Relaxed structures: P63mc BeO(11-20) on F-43m BP(100)

1 cell of BeO(11-20) on 2 of BP(100), with [1-100] along [001]; the film is strained by +3.7% and −2.8% in the plane and +0.3% along its normal. The learned potential PET-MAD placed the film on the substrate, for up to three pairs of terminations. DFT then relaxed up to 6 Å on each side of the interface, with the rest of the substrate held and the rest of the film rigid, and the same atoms of each slab alone.

The interface (20 B, 24 Be, 24 O and 20 P atoms), relaxed in r2SCAN+rVV10:
88
Lattice="3.201 3.201 0 -3.201 3.201 0 0 0 51.2" pbc="T T F"
B 3.195 3.197 6.803
P -0.001 1.741 7.077
P 0.002 4.653 7.08
B -1.598 1.602 8.276
B 1.6 1.599 8.273
P -1.596 3.201 9.419
P 1.599 3.201 9.418
B 0 0 10.543
B 0.001 3.202 10.544
P 0 1.601 11.674
P 0 4.802 11.674
B -1.601 1.601 12.806
B 1.601 1.601 12.806
P -1.6 3.201 13.938
P 1.6 3.201 13.938
B 0 0 15.069
B 0 3.201 15.069
P 0 1.601 16.201
P 0 4.802 16.201
B -1.601 1.601 17.333
B 1.601 1.601 17.333
P -1.6 3.201 18.465
P 1.6 3.201 18.465
B 0 0 19.596
B 0 3.201 19.596
P 0 1.601 20.728
P 0 4.802 20.728
B -1.601 1.601 21.86
B 1.601 1.601 21.86
P -1.6 3.203 22.996
P 1.599 3.197 22.99
B 0.003 3.206 24.129
B 3.193 3.193 24.121
P -0.012 1.592 25.24
P 0.002 4.804 25.277
B -1.565 1.629 26.417
B 1.554 1.594 26.366
P 1.711 3.145 27.491
P -1.564 3.226 27.577
B 0.108 3.687 28.309
O 0.309 4.455 29.527
Be -2.318 2.963 29.592
Be 1.67 3.438 29.73
O -0.172 0.864 29.822
O -1.318 2.968 30.943
Be -0.08 1.812 31.015
O 1.416 2.46 30.988
Be -0.667 4.429 30.97
Be -2.235 2.866 32.316
Be 1.531 3.4 32.341
O 0.299 4.576 32.292
O -0.206 0.88 32.377
Be -0.086 1.8 33.693
O 1.393 2.474 33.68
O -1.298 2.987 33.668
Be -0.622 4.463 33.671
O -0.21 0.873 35.024
Be -2.217 2.867 35.025
Be 1.515 3.398 35.024
O 0.305 4.591 35.025
Be -0.086 1.798 36.373
O 1.39 2.473 36.373
O -1.295 2.99 36.373
Be -0.617 4.467 36.373
O -0.21 0.873 37.722
Be -2.217 2.867 37.722
Be 1.515 3.398 37.722
O 0.305 4.591 37.722
Be -0.086 1.798 39.071
O 1.39 2.473 39.071
O -1.295 2.99 39.071
Be -0.617 4.467 39.071
O -0.21 0.873 40.419
Be -2.217 2.867 40.42
Be 1.515 3.398 40.419
O 0.305 4.591 40.42
Be -0.088 1.804 41.744
Be -0.624 4.468 41.745
O 1.393 2.477 41.761
O -1.298 2.988 41.762
O -0.21 0.873 43.12
Be 1.526 3.406 43.149
O 0.307 4.591 43.121
Be -2.227 2.855 43.151
Be -0.064 2.006 44.239
Be -0.826 4.445 44.24
O 1.403 2.417 44.419
O -1.237 2.979 44.419

The strained slab of P63mc BeO(11-20) alone (24 Be and 24 O atoms), relaxed in r2SCAN+rVV10:
48
Lattice="3.201 3.201 0 -3.201 3.201 0 0 0 28" pbc="T T F"
O -0.261 0.751 6.62
O 0.303 4.517 6.62
Be -2.487 2.782 6.793
Be 1.473 3.541 6.793
Be -0.135 1.738 7.884
O 1.328 2.41 7.918
O -1.356 2.927 7.918
Be -0.684 4.39 7.884
O -0.271 0.813 9.283
Be -2.282 2.804 9.296
Be 1.452 3.337 9.296
O 0.241 4.527 9.283
Be -0.149 1.734 10.625
O 1.328 2.409 10.629
O -1.354 2.927 10.629
Be -0.68 4.404 10.625
O -0.272 0.809 11.973
Be -2.279 2.803 11.974
Be 1.453 3.335 11.973
O 0.243 4.528 11.974
Be -0.147 1.734 13.322
O 1.328 2.41 13.322
O -1.357 2.927 13.322
Be -0.679 4.404 13.322
O -0.272 0.809 14.671
Be -2.279 2.803 14.671
Be 1.453 3.335 14.671
O 0.243 4.528 14.671
Be -0.147 1.734 16.02
O 1.328 2.41 16.02
O -1.357 2.927 16.02
Be -0.679 4.404 16.02
O -0.272 0.809 17.369
Be -2.279 2.803 17.369
Be 1.453 3.335 17.368
O 0.243 4.528 17.369
Be -0.149 1.74 18.693
O 1.331 2.413 18.71
O -1.36 2.925 18.711
Be -0.686 4.404 18.694
O -0.272 0.81 20.07
Be -2.289 2.792 20.1
Be 1.464 3.343 20.098
O 0.245 4.527 20.07
Be -0.126 1.942 21.188
Be -0.888 4.382 21.189
O 1.341 2.354 21.368
O -1.299 2.916 21.368

The interface (20 B, 24 Be, 24 O and 20 P atoms), relaxed in r2SCAN+rVV10:
88
Lattice="3.201 3.201 0 -3.201 3.201 0 0 0 53.76" pbc="T T F"
P 0.001 4.794 7.049
B -1.128 4.801 8.519
B 1.129 4.803 8.522
P -1.6 3.201 9.498
P 1.602 3.201 9.496
B 0.001 0.044 10.652
B 0.001 3.156 10.653
P 0 1.599 11.803
P 0.001 4.801 11.764
B -1.601 1.601 12.915
B 1.601 1.601 12.915
P -1.6 3.201 14.047
P 1.6 3.201 14.047
B 0 0 15.179
B 0 3.201 15.179
P 0 1.601 16.31
P 0 4.802 16.31
B -1.601 1.601 17.442
B 1.601 1.601 17.442
P -1.6 3.201 18.574
P 1.6 3.201 18.574
B 0 0 19.706
B 0 3.201 19.706
P 0 1.601 20.837
P 0 4.802 20.837
B -1.601 1.601 21.969
B 1.601 1.601 21.969
P -1.6 3.201 23.101
P 1.6 3.201 23.101
B 0.007 0.016 24.235
B 0.005 3.195 24.233
P 0.026 4.807 25.335
P 0.008 1.609 25.397
B -1.526 4.816 26.466
B 1.57 4.81 26.542
P 1.606 3.155 27.669
P -1.599 3.274 27.651
B 0.005 0.524 28.648
B -0.017 2.732 28.644
P -0.328 1.643 30.097
O 0.98 2.954 32.055
Be 1.45 4.463 32.083
O 0.399 5.609 32.059
Be -1.044 5.182 32.253
O -0.679 1.377 33.331
Be -0.003 2.842 33.329
Be -2.662 3.386 33.323
O -1.193 4.052 33.355
O 0.927 2.973 34.71
Be 1.603 4.454 34.704
Be -1.064 4.985 34.733
O 0.41 5.663 34.713
O -0.67 1.375 36.051
Be 0.006 2.851 36.054
Be -2.666 3.383 36.054
O -1.187 4.057 36.059
O 0.93 2.976 37.402
Be 1.608 4.452 37.402
Be -1.062 4.984 37.402
O 0.414 5.659 37.402
O -0.671 1.375 38.751
Be 0.008 2.852 38.751
Be -2.662 3.383 38.751
O -1.186 4.059 38.751
O 0.93 2.976 40.1
Be 1.608 4.452 40.1
Be -1.062 4.984 40.099
O 0.414 5.659 40.1
O -0.671 1.375 41.448
Be 0.008 2.852 41.449
Be -2.662 3.383 41.448
O -1.186 4.059 41.448
O 0.93 2.976 42.797
Be 1.608 4.452 42.797
Be -1.062 4.984 42.797
O 0.414 5.659 42.797
O -0.674 1.373 44.139
Be 0.001 2.852 44.123
Be -2.664 3.389 44.122
O -1.184 4.063 44.138
O 0.932 2.975 45.499
Be 1.598 4.441 45.529
Be -1.05 4.992 45.526
O 0.414 5.66 45.498
Be -0.201 2.83 46.618
Be -2.641 3.591 46.617
O -0.613 1.364 46.796
O -1.173 4.003 46.796
